Relaxed structures from a DFT study of interstitial H in amorphous In-Ga-Zn oxide (In:Ga:Zn = 2:2:1)

They can include metastable forms and reference structures, such as a clean host or a free molecule. Learned potentials proposed many of the starting structures, and made any amorphous part.

A periodic cell (Ga28HIn28O98Zn14, charge +1), relaxed in r2SCAN:
169
Lattice="12.855 0 0 0 12.855 0 0 0 12.855" pbc="T T T"
O 5.504 3.74 0.117
Ga 12.43 6.635 0.078
O 2.012 12.491 0.057
O 10.812 7.527 0.342
Zn 7.861 9.668 0.289
O 1.173 7.41 0.373
O 9.671 4.662 0.494
O 8.422 2.219 0.636
In 7.496 4.582 0.784
O 8.168 11.627 0.754
Ga 0.438 3.672 0.869
O 11.632 2.708 1
O 3.671 1.121 1.127
O 3.289 9.093 1.097
O 5.814 9.959 1.085
O 0.975 10.271 1.33
O 10.995 10.725 1.403
In 6.104 11.939 1.364
O 12.764 0.272 1.487
In 5.381 2.21 1.524
Ga 1.888 0.773 1.611
O 12.69 5.301 1.617
O 3.45 5.188 1.73
Ga 1.416 8.551 1.841
O 1.541 2.718 2.047
O 8.475 8.952 1.988
Zn 10.78 4.928 2.06
O 7.536 6.159 2.14
Ga 12.668 11.37 2.124
In 10.598 8.449 2.216
Ga 11.529 1.327 2.349
O 6.582 0.771 2.502
Ga 4.421 9.679 2.492
O 9.873 0.552 2.562
O 6.963 3.539 2.609
In 9.283 11.333 2.631
Ga 7.154 7.878 2.727
Ga 2.95 3.763 2.803
In 8.37 1.964 2.854
Zn 4.145 6.576 2.998
O 5.34 8.112 2.956
O 12.607 8.466 2.981
O 4.734 11.532 3.038
Zn 0.932 5.946 3.18
O 10.384 6.521 3.237
O 2.197 7.428 3.228
O 1.932 0.058 3.296
O 4.354 2.746 3.339
O 9.751 3.641 3.312
In 8.557 5.442 3.866
O 10.101 9.764 3.868
O 3.038 9.912 3.902
O 12.247 11.646 3.879
O 7.686 11.469 3.951
O 11.999 1.818 4.057
H 1.633 2.288 4.126
O 2.268 4.724 4.236
Ga 3.064 11.779 4.223
In 6.027 12.826 4.393
In 5.915 3.627 4.485
O 5.101 5.685 4.531
O 7.742 7.453 4.518
O 12.608 5.175 4.566
Ga 2.176 8.539 4.782
In 11.994 9.816 4.815
O 7.273 1.759 4.854
Ga 11.301 6.403 4.916
In 0.399 0.337 4.964
O 1.625 2.28 5.097
In 10.919 3.284 5.111
Zn 9.199 8.537 5.138
O 4.156 0.042 5.396
O 7.401 4.776 5.519
Ga 0.997 4.13 5.646
O 10.053 5.23 5.6
O 1.765 11.758 5.627
O 11.097 7.997 5.725
Ga 8.138 11.344 5.74
O 3.389 7.613 5.795
O 0.786 9.018 5.896
Zn 3.358 1.767 6.003
In 3.636 5.452 5.969
O 9.397 12.729 5.98
O 4.817 3.084 6.219
In 6.51 6.717 6.185
Ga 8.346 1.402 6.312
O 6.549 12.051 6.353
O 9.422 2.881 6.525
O 8.562 9.757 6.473
O 12.398 3.424 6.636
O 11.339 10.468 6.823
Ga 8.732 4.726 6.958
O 2.021 4.85 6.99
Zn 4.763 11.685 6.961
O 12.735 0.2 7.092
O 5.756 8.411 7.247
O 8.312 6.614 7.33
Ga 3.896 8.524 7.311
Ga 12.299 8.357 7.384
O 5.118 5.461 7.545
In 1.265 11.117 7.471
O 2.267 1.817 7.645
O 12.752 6.597 7.568
O 3.483 10.305 7.558
In 10.767 12.548 7.586
Ga 5.718 3.685 7.745
Ga 9.812 9.758 7.817
Zn 11.876 4.927 7.991
O 8.094 1.073 8.077
O 7.503 3.895 8.22
In 0.209 2.071 8.254
Zn 1.59 6.243 8.386
O 10.635 8.231 8.429
O 10.002 4.955 8.534
O 0.43 9.529 8.547
O 3.14 7.465 8.577
O 10.821 1.516 8.71
Ga 9.486 6.803 8.722
O 4.828 12.423 8.833
Ga 6.449 8.563 8.993
O 9.887 11.23 8.978
In 3.506 1.251 9.088
O 5.324 2.389 9.052
In 9.069 2.711 9.118
O 8.132 9.235 9.138
O 0.176 3.983 9.217
In 6.616 0.488 9.302
O 2.057 12.005 9.264
O 6.43 6.842 9.612
In 4.428 6.337 9.697
In 3.667 10.735 9.809
O 5.111 9.292 10.062
Ga 8.597 10.651 10.18
O 0.211 1.535 10.335
O 1.797 6.057 10.354
Ga 0.323 9.667 10.381
Zn 11.217 1.406 10.636
O 7.543 1.929 10.636
O 4.35 4.484 10.6
O 9.464 6.882 10.628
O 7.48 11.962 10.675
Ga 0.678 4.67 10.799
In 6.145 3.476 10.9
O 10.168 3.135 11.015
O 2.078 9.534 11.034
In 1.236 12.834 11.033
O 3.169 1.145 11.052
O 12.23 8.286 11.07
O 12.573 11.293 11.092
Zn 7.445 6.766 11.237
Zn 10.067 5.117 11.349
Zn 2.126 7.609 11.49
Ga 10.475 8.225 11.46
O 7.603 4.88 11.56
O 9.6 9.893 11.624
O 12.036 5.325 11.718
O 4.034 7.026 11.815
O 4.124 11.195 11.886
O 10.179 0.446 11.954
O 6.984 8.329 12.149
In 8.023 0.514 12.223
In 4.975 8.938 12.246
O 1.587 4.02 12.326
In 10.934 11.432 12.321
Ga 3.962 0.178 12.38
In 3.622 4.97 12.513
O 5.859 0.568 12.705
Zn 2.385 10.522 12.837
Ga 10.021 2.866 12.851

A periodic cell (Ga28HIn28O98Zn14, charge +1), relaxed in HSE06:
169
Lattice="12.855 0 0 0 12.855 0 0 0 12.855" pbc="T T T"
O 1.995 12.505 0.048
O 5.496 3.718 0.133
Ga 12.422 6.617 0.104
O 10.821 7.538 0.334
Zn 7.831 9.655 0.317
O 1.149 7.421 0.377
O 9.662 4.65 0.497
O 8.435 2.193 0.642
In 7.489 4.568 0.803
O 8.159 11.622 0.77
Ga 0.442 3.667 0.862
O 11.632 2.705 0.999
O 3.681 1.088 1.139
O 3.285 9.103 1.091
O 5.796 9.976 1.064
O 0.984 10.287 1.352
O 10.992 10.753 1.388
In 6.106 11.94 1.375
O 12.774 0.282 1.519
In 5.374 2.194 1.533
Ga 1.891 0.766 1.618
O 12.684 5.289 1.616
O 3.444 5.191 1.723
Ga 1.401 8.561 1.839
O 1.558 2.719 2.023
O 8.465 8.903 1.989
Zn 10.772 4.905 2.069
Ga 12.656 11.374 2.122
O 7.529 6.123 2.169
In 10.582 8.434 2.212
Ga 11.534 1.336 2.363
O 6.574 0.769 2.507
Ga 4.42 9.68 2.482
O 9.88 0.564 2.581
O 6.963 3.517 2.612
In 9.295 11.355 2.622
Ga 7.149 7.843 2.743
Ga 2.95 3.768 2.796
In 8.365 1.955 2.86
O 5.34 8.11 2.93
Zn 4.141 6.577 3
O 12.582 8.471 2.957
O 4.753 11.521 3.044
Zn 0.932 5.947 3.183
O 10.375 6.51 3.236
O 2.181 7.445 3.227
O 1.949 0.074 3.313
O 4.359 2.767 3.327
O 9.752 3.629 3.327
O 10.099 9.77 3.837
In 8.564 5.428 3.882
O 3.047 9.922 3.904
O 7.714 11.489 3.946
O 12.268 11.633 3.885
O 12.003 1.812 4.073
H 1.675 2.268 4.145
O 2.264 4.723 4.223
Ga 3.074 11.783 4.229
In 6.037 12.818 4.393
In 5.913 3.627 4.485
O 5.089 5.672 4.535
O 7.737 7.435 4.53
O 12.614 5.19 4.575
O 7.286 1.744 4.846
Ga 2.176 8.555 4.776
In 11.981 9.807 4.798
Ga 11.293 6.397 4.911
In 0.406 0.328 4.963
O 1.639 2.278 5.11
In 10.921 3.271 5.123
Zn 9.192 8.547 5.117
O 4.17 0.038 5.391
O 7.403 4.768 5.517
Ga 1.006 4.132 5.636
O 10.059 5.215 5.597
O 1.777 11.77 5.641
O 11.088 7.993 5.703
Ga 8.144 11.348 5.734
O 3.383 7.632 5.794
O 0.77 9.016 5.865
Zn 3.369 1.764 6.02
In 3.64 5.486 5.975
O 9.393 12.727 6.012
O 4.862 3.046 6.224
In 6.528 6.7 6.21
Ga 8.343 1.399 6.313
O 6.551 12.038 6.331
O 9.423 2.873 6.516
O 8.561 9.76 6.456
O 12.412 3.422 6.63
O 11.327 10.45 6.806
Ga 8.745 4.713 6.962
O 2.029 4.866 6.968
Zn 4.773 11.704 6.97
O 12.731 0.207 7.087
O 5.765 8.397 7.25
O 8.315 6.591 7.343
Ga 3.913 8.529 7.309
Ga 12.29 8.38 7.366
O 5.135 5.451 7.52
In 1.293 11.133 7.477
O 12.748 6.623 7.573
O 3.502 10.306 7.568
In 10.781 12.535 7.581
O 2.278 1.809 7.671
Ga 5.74 3.685 7.741
Ga 9.799 9.755 7.803
Zn 11.9 4.929 7.985
O 8.039 1.101 8.071
In 0.215 2.07 8.25
O 7.521 3.894 8.225
Zn 1.592 6.263 8.373
O 10.623 8.233 8.408
O 10.024 4.957 8.524
O 0.426 9.558 8.524
O 3.169 7.444 8.556
O 10.79 1.501 8.703
Ga 9.509 6.79 8.713
O 4.827 12.457 8.84
Ga 6.44 8.57 8.999
O 9.886 11.227 8.957
In 3.527 1.291 9.109
O 5.326 2.424 9.077
In 9.053 2.691 9.121
O 8.112 9.258 9.129
O 0.184 3.973 9.221
In 6.611 0.499 9.327
O 2.058 11.988 9.274
O 6.406 6.855 9.62
In 4.419 6.348 9.726
In 3.672 10.749 9.813
O 5.101 9.304 10.065
Ga 8.605 10.657 10.17
O 0.195 1.5 10.306
O 1.793 6.071 10.342
Ga 0.323 9.686 10.359
Zn 11.201 1.396 10.622
O 4.362 4.508 10.63
O 9.469 6.879 10.621
O 7.529 1.932 10.652
O 7.501 11.977 10.667
Ga 0.682 4.688 10.791
In 6.141 3.482 10.927
O 10.151 3.126 11.018
O 12.22 8.315 11.037
O 2.068 9.539 11.025
In 1.241 12.835 11.023
O 3.167 1.141 11.054
O 12.577 11.3 11.094
Zn 7.446 6.772 11.229
Zn 10.077 5.113 11.355
Ga 10.482 8.225 11.449
Zn 2.105 7.617 11.497
O 7.569 4.889 11.598
O 9.606 9.892 11.605
O 12.041 5.337 11.714
O 4.016 7.034 11.823
O 10.169 0.418 11.94
O 4.105 11.203 11.876
O 6.964 8.331 12.147
In 8.022 0.504 12.23
In 4.967 8.938 12.242
O 1.583 4.04 12.322
In 10.933 11.417 12.301
Ga 3.958 0.174 12.382
In 3.623 4.976 12.523
O 5.86 0.546 12.712
Zn 2.372 10.527 12.831
Ga 10.016 2.862 12.853

A periodic cell (Ga28HIn28O98Zn14, charge -1), relaxed in r2SCAN:
169
Lattice="12.855 0 0 0 12.855 0 0 0 12.855" pbc="T T T"
Ga 9.984 2.933 0.012
O 5.306 3.664 0.23
O 1.14 7.51 0.343
O 10.765 7.594 0.296
Zn 7.86 9.667 0.299
O 9.645 4.724 0.478
O 8.408 2.245 0.636
O 11.642 2.599 0.826
Ga 0.476 3.553 0.827
In 7.406 4.512 0.777
O 8.184 11.619 0.757
O 3.352 9.112 1.084
O 5.867 9.939 1.119
O 3.718 0.695 1.222
O 1.151 10.419 1.217
O 12.723 0.057 1.358
Ga 1.819 0.546 1.434
O 10.914 10.662 1.361
In 6.093 11.928 1.43
In 5.234 2.107 1.589
O 12.808 5.112 1.653
O 3.249 5.407 1.715
Ga 1.489 8.668 1.79
O 1.568 2.454 1.887
Zn 10.9 4.994 1.973
O 8.479 8.935 1.992
O 7.495 6.126 2.129
Ga 12.617 11.114 2.136
Ga 11.554 1.234 2.181
In 10.6 8.497 2.207
O 9.866 0.554 2.515
Ga 4.427 9.669 2.54
O 6.574 0.757 2.566
O 6.88 3.486 2.589
Zn 1.469 5.688 2.725
Ga 7.162 7.863 2.714
In 9.272 11.353 2.657
O 12.603 9.03 2.833
In 8.361 1.976 2.853
Zn 4.269 6.474 2.903
O 5.347 8.095 2.986
O 4.782 11.464 3.135
O 1.937 -0.001 3.232
O 9.743 3.685 3.213
O 10.511 6.569 3.172
O 2.044 7.505 3.199
O 4.309 2.583 3.414
Ga 2.524 2.931 3.436
O 12.084 1.968 3.765
In 8.622 5.455 3.809
O 12.198 11.731 3.812
O 10.085 9.79 3.892
O 2.995 9.92 3.941
O 7.695 11.48 3.988
O 2.317 4.635 4.218
Ga 3.009 11.776 4.288
In 5.894 3.61 4.457
O 5.129 5.689 4.52
O 7.783 7.447 4.487
In 6.025 12.826 4.452
O 12.595 5.018 4.573
In 0.412 0.489 4.771
Ga 2.124 8.507 4.768
In 11.983 9.951 4.848
O 7.296 1.749 4.882
Ga 11.424 6.375 4.861
O 1.74 2.287 5.034
In 11.039 3.333 4.974
Zn 9.253 8.494 5.149
O 7.424 4.77 5.441
O 4.13 0.011 5.451
O 10.069 5.287 5.509
O 11.174 7.989 5.646
Ga 1.024 4.08 5.656
O 1.652 11.887 5.713
O 3.338 7.588 5.796
Ga 8.163 11.336 5.771
In 3.64 5.416 5.928
O 0.771 9.049 5.886
O 9.426 12.69 6.039
Zn 3.316 1.746 6.127
In 6.529 6.695 6.138
H 12.057 0.646 6.189
O 4.775 3.123 6.184
Ga 8.461 1.424 6.287
O 9.521 2.907 6.358
O 6.557 12.008 6.39
O 8.602 9.732 6.467
O 12.442 3.346 6.662
Ga 8.796 4.711 6.85
O 11.394 10.474 6.848
O 2.044 4.844 6.997
Zn 4.765 11.651 6.973
O 5.748 8.394 7.227
O 8.338 6.626 7.262
Ga 12.341 8.358 7.321
Ga 3.88 8.483 7.307
O 5.145 5.471 7.506
O 12.778 6.595 7.537
O 3.471 10.276 7.589
In 1.301 11.183 7.602
In 10.917 12.603 7.611
Ga 5.767 3.702 7.68
O 2.243 1.758 7.769
Ga 9.854 9.786 7.805
Zn 11.91 4.9 7.926
O 8.143 1.151 8.055
O 7.562 3.909 8.081
In 0.197 2.073 8.374
Zn 1.601 6.224 8.402
O 10.656 8.232 8.394
O 10.035 4.972 8.462
O -0.001 12.665 8.458
O 3.185 7.423 8.609
O 0.492 9.464 8.56
O 10.816 1.645 8.736
Ga 9.498 6.795 8.664
O 4.892 12.402 8.809
O 5.338 2.393 8.9
O 9.848 11.277 8.923
Ga 6.487 8.521 8.958
O 8.151 9.225 9.124
In 6.644 0.519 9.222
In 3.523 1.21 9.202
In 9.005 2.784 9.164
O 0.217 4.032 9.211
O 2.345 12.096 9.426
O 6.48 6.807 9.576
In 4.495 6.266 9.686
In 3.818 10.708 9.83
O 5.211 9.257 10.103
Ga 8.561 10.698 10.11
O 1.69 6.15 10.389
Ga 0.321 9.505 10.377
O 0.242 1.729 10.582
O 7.473 1.93 10.629
O 4.209 4.479 10.633
O 9.408 6.845 10.588
O 7.44 11.979 10.641
Zn 11.207 1.556 10.667
In 0.824 12.665 10.711
Ga 0.697 4.664 10.82
In 5.777 3.154 11.021
O 10.095 3.211 11.021
O 12.113 8.166 11.037
O 2.085 9.519 11.007
O 4.114 1.551 11.104
O 12.451 11.051 11.142
Zn 7.364 6.63 11.268
Zn 10.123 5.169 11.373
Ga 10.299 8.251 11.432
Zn 2.264 7.616 11.519
O 7.315 4.753 11.588
O 9.526 9.927 11.578
O 12.049 5.35 11.728
O 4.112 7.021 11.801
O 10.133 0.454 11.868
O 4.209 11.192 11.901
In 7.991 0.525 12.213
O 7.039 8.229 12.213
Ga 4.023 0.189 12.304
O 1.61 3.969 12.29
In 5.044 8.891 12.302
In 10.832 11.468 12.348
O 2.018 12.688 12.468
In 3.574 4.965 12.598
Ga 12.423 6.928 12.561
Zn 2.446 10.633 12.701
O 5.941 0.556 12.809

A periodic cell (Ga28HIn28O98Zn14, charge -1), relaxed in HSE06:
169
Lattice="12.855 0 0 0 12.855 0 0 0 12.855" pbc="T T T"
Ga 9.984 2.926 0.015
O 5.293 3.641 0.244
O 1.117 7.528 0.335
O 10.759 7.626 0.271
Zn 7.838 9.659 0.323
O 9.648 4.712 0.482
O 8.416 2.234 0.644
O 11.642 2.593 0.827
Ga 0.483 3.544 0.837
In 7.412 4.491 0.798
O 8.177 11.617 0.774
O 3.349 9.118 1.076
O 5.852 9.952 1.086
O 3.72 0.695 1.224
O 1.161 10.434 1.235
O 10.909 10.689 1.342
O 12.736 0.067 1.388
In 6.104 11.927 1.442
Ga 1.824 0.543 1.452
In 5.228 2.095 1.603
O 12.819 5.073 1.689
O 3.264 5.432 1.701
Ga 1.477 8.678 1.781
O 1.579 2.451 1.892
Zn 10.907 4.98 1.984
O 8.475 8.891 1.987
Ga 12.607 11.113 2.131
Ga 11.559 1.241 2.193
O 7.489 6.09 2.154
In 10.589 8.491 2.195
O 9.871 0.566 2.528
Ga 4.432 9.666 2.525
O 6.566 0.758 2.574
O 6.88 3.469 2.597
In 9.29 11.375 2.648
Zn 1.494 5.7 2.707
Ga 7.17 7.83 2.728
O 12.572 9.041 2.8
In 8.358 1.97 2.862
Zn 4.313 6.454 2.898
O 5.359 8.092 2.955
O 4.808 11.45 3.128
O 1.952 0 3.248
O 9.74 3.674 3.227
O 10.504 6.565 3.166
O 2.01 7.53 3.193
O 4.307 2.611 3.407
Ga 2.521 2.935 3.444
O 12.081 1.957 3.785
In 8.623 5.434 3.823
O 12.217 11.714 3.818
O 10.081 9.794 3.863
O 3.019 9.924 3.948
O 7.727 11.498 3.981
O 2.304 4.637 4.216
Ga 3.016 11.773 4.297
In 6.039 12.812 4.449
In 5.894 3.602 4.464
O 5.123 5.674 4.532
O 7.778 7.426 4.498
O 12.569 4.998 4.61
In 0.418 0.476 4.77
Ga 2.126 8.519 4.76
In 11.969 9.937 4.829
O 7.315 1.73 4.876
Ga 11.406 6.365 4.854
O 1.747 2.287 5.038
In 11.045 3.327 4.987
Zn 9.247 8.5 5.126
O 4.146 0.003 5.44
O 7.42 4.757 5.445
O 10.053 5.282 5.504
O 11.165 7.98 5.627
Ga 1.025 4.072 5.658
O 1.669 11.895 5.728
O 3.329 7.599 5.798
Ga 8.173 11.339 5.764
In 3.635 5.439 5.93
O 0.753 9.041 5.851
Zn 3.32 1.742 6.131
O 9.427 12.688 6.071
H 12.062 0.635 6.179
O 4.812 3.085 6.19
In 6.54 6.673 6.158
Ga 8.464 1.421 6.292
O 9.524 2.901 6.353
O 8.605 9.733 6.448
O 6.559 11.986 6.363
O 12.454 3.329 6.677
O 11.387 10.446 6.832
Ga 8.802 4.699 6.855
O 2.045 4.856 6.983
Zn 4.775 11.659 6.974
O 5.75 8.373 7.229
O 8.331 6.602 7.279
Ga 12.334 8.38 7.302
Ga 3.889 8.485 7.308
O 5.15 5.457 7.487
O 12.771 6.62 7.553
O 3.487 10.275 7.603
In 1.315 11.212 7.611
In 10.93 12.59 7.609
Ga 5.78 3.697 7.679
O 2.255 1.762 7.79
Ga 9.844 9.78 7.79
Zn 11.934 4.898 7.929
O 8.096 1.169 8.05
O 7.575 3.904 8.09
In 0.201 2.069 8.384
O 10.053 4.971 8.45
Zn 1.599 6.241 8.397
O 10.643 8.232 8.38
O 0.002 12.679 8.436
O 0.491 9.495 8.54
O 3.204 7.404 8.595
O 10.793 1.627 8.736
Ga 9.518 6.779 8.652
O 4.893 12.426 8.807
O 5.338 2.419 8.928
O 9.849 11.27 8.902
Ga 6.475 8.522 8.962
O 8.125 9.25 9.111
In 6.632 0.542 9.249
In 3.536 1.228 9.209
In 8.996 2.765 9.166
O 0.221 4.022 9.23
O 2.344 12.103 9.428
O 6.451 6.814 9.585
In 4.483 6.269 9.706
In 3.824 10.728 9.826
O 5.198 9.269 10.098
Ga 8.557 10.713 10.09
O 1.688 6.162 10.388
Ga 0.316 9.533 10.353
O 0.224 1.703 10.573
O 7.464 1.937 10.646
O 9.409 6.839 10.578
O 7.455 12.001 10.631
Zn 11.189 1.543 10.659
O 4.219 4.492 10.658
In 0.849 12.672 10.73
Ga 0.701 4.681 10.826
In 5.774 3.161 11.043
O 10.082 3.205 11.025
O 12.091 8.208 11.013
O 2.068 9.527 10.999
O 4.122 1.541 11.106
O 12.454 11.077 11.129
Zn 7.361 6.626 11.261
Zn 10.136 5.166 11.385
Ga 10.274 8.262 11.409
Zn 2.262 7.628 11.524
O 7.284 4.759 11.63
O 9.521 9.94 11.552
O 12.056 5.384 11.724
O 4.105 7.029 11.803
O 10.121 0.435 11.869
O 4.197 11.203 11.882
In 7.987 0.522 12.222
O 7.034 8.237 12.195
Ga 4.026 0.188 12.313
O 1.605 3.981 12.296
In 5.048 8.888 12.286
In 10.826 11.456 12.323
Ga 12.41 6.983 12.513
O 2.019 12.692 12.482
In 3.578 4.957 12.605
Zn 2.446 10.629 12.698
O 5.945 0.538 12.821

A periodic cell (Ga28In28O98Zn14), relaxed in r2SCAN:
168
Lattice="12.855 0 0 0 12.855 0 0 0 12.855" pbc="T T T"
Ga 10.033 2.897 0.043
O 5.334 3.703 0.246
O 10.763 7.609 0.334
Zn 7.851 9.683 0.322
O 1.139 7.528 0.355
O 9.677 4.701 0.485
O 8.426 2.256 0.655
In 7.451 4.523 0.784
O 8.213 11.643 0.774
O 11.666 2.601 0.931
Ga 0.481 3.587 0.866
O 3.35 9.123 1.076
O 5.844 9.996 1.076
O 1.116 10.416 1.208
O 3.763 0.762 1.268
O 12.763 0.091 1.444
O 10.936 10.704 1.423
Ga 1.861 0.613 1.528
In 6.139 11.961 1.473
In 5.27 2.163 1.624
O 12.807 5.163 1.651
O 3.239 5.413 1.732
Ga 1.478 8.68 1.81
O 1.562 2.505 1.957
Zn 10.899 5.033 1.982
O 8.48 8.969 2.015
O 7.555 6.139 2.133
In 10.605 8.531 2.235
Ga 12.648 11.15 2.204
Ga 11.595 1.231 2.312
Ga 4.45 9.667 2.519
O 9.883 0.573 2.56
O 6.601 0.794 2.59
O 6.908 3.52 2.611
Ga 7.186 7.862 2.726
In 9.272 11.38 2.692
Zn 1.459 5.71 2.759
In 8.387 2.005 2.871
Zn 4.278 6.476 2.911
O 5.369 8.093 2.942
O 12.603 9.068 2.885
O 9.774 3.699 3.242
O 10.516 6.598 3.198
O 2.024 7.524 3.22
O 4.814 11.47 3.152
O 1.998 0.039 3.278
O 4.333 2.625 3.449
Ga 2.551 2.968 3.484
In 8.638 5.471 3.837
O 10.076 9.819 3.926
O 3.025 9.911 3.896
O 12.253 11.765 3.907
O 12.054 1.845 3.983
O 7.676 11.496 4.01
Ga 3.111 11.776 4.238
O 2.332 4.669 4.252
In 6.052 0.025 4.483
In 5.913 3.651 4.483
O 5.14 5.725 4.545
O 7.79 7.46 4.507
O 12.607 5.046 4.565
Ga 2.125 8.55 4.777
In 0.525 0.46 4.917
O 7.297 1.798 4.904
Ga 11.431 6.394 4.878
In 11.965 9.964 4.884
In 11.031 3.368 5.008
O 1.757 2.317 5.079
Zn 9.248 8.517 5.173
O 4.175 0.066 5.449
O 7.441 4.793 5.47
O 10.081 5.308 5.545
O 1.808 11.814 5.647
Ga 1.03 4.126 5.671
O 11.181 8.006 5.677
O 3.326 7.616 5.81
Ga 8.136 11.348 5.794
O 0.784 9.111 5.933
In 3.648 5.446 5.954
O 9.405 12.731 6.003
Zn 3.367 1.781 6.141
O 4.793 3.167 6.21
In 6.54 6.718 6.164
Ga 8.431 1.463 6.317
O 9.528 2.917 6.414
O 6.556 12.047 6.445
O 8.578 9.748 6.49
O 12.433 3.398 6.662
Ga 8.8 4.724 6.886
O 11.334 10.489 6.884
O 2.043 4.879 7.024
Zn 4.731 11.714 6.989
O 12.756 0.197 7.11
O 5.754 8.418 7.237
O 8.339 6.629 7.3
Ga 3.891 8.51 7.312
Ga 12.298 8.36 7.357
O 5.146 5.503 7.539
In 1.251 11.122 7.46
O 12.77 6.608 7.57
O 3.466 10.297 7.59
In 10.771 12.593 7.606
Ga 5.769 3.734 7.714
O 2.281 1.814 7.771
Ga 9.799 9.768 7.858
Zn 11.915 4.917 7.988
O 8.136 1.123 8.081
O 7.567 3.904 8.107
In 0.203 2.075 8.259
Zn 1.614 6.275 8.404
O 10.633 8.226 8.428
O 10.033 4.963 8.51
O 3.181 7.473 8.628
O 0.42 9.52 8.567
O 10.811 1.569 8.731
Ga 9.486 6.783 8.711
O 4.782 12.463 8.847
O 5.335 2.425 8.937
Ga 6.458 8.565 8.98
O 9.858 11.269 8.98
O 8.136 9.257 9.142
In 6.595 0.529 9.236
In 9.005 2.767 9.191
In 3.487 1.314 9.251
O 0.167 3.97 9.264
O 2.074 12.05 9.311
O 6.458 6.855 9.606
In 4.479 6.288 9.699
In 3.693 10.738 9.792
O 5.173 9.337 10.087
Ga 8.541 10.711 10.157
O 0.24 1.508 10.351
O 1.693 6.158 10.389
Ga 0.282 9.545 10.389
Zn 11.219 1.507 10.645
O 7.469 1.942 10.638
O 9.403 6.847 10.626
O 4.21 4.498 10.655
O 7.427 12.007 10.655
Ga 0.688 4.687 10.826
In 5.801 3.199 11.041
O 10.143 3.173 11.042
O 2.044 9.562 11.02
In 0.936 12.606 10.956
O 12.102 8.199 11.07
O 12.375 11.112 11.096
O 4.076 1.585 11.152
Zn 7.365 6.646 11.282
Zn 10.12 5.145 11.381
Zn 2.243 7.644 11.524
Ga 10.29 8.255 11.469
O 7.356 4.765 11.588
O 9.511 9.934 11.616
O 12.044 5.378 11.729
O 4.093 7.052 11.798
O 4.149 11.25 11.843
O 10.155 0.482 11.915
In 8.002 0.551 12.22
O 7.04 8.26 12.204
O 1.589 3.95 12.292
In 5.051 8.919 12.256
Ga 4.079 0.222 12.356
In 10.799 11.474 12.402
In 3.569 4.984 12.613
Ga 12.417 6.936 12.596
O 2.072 12.714 12.617
O 5.963 0.57 12.828
Zn 2.503 10.61 12.775
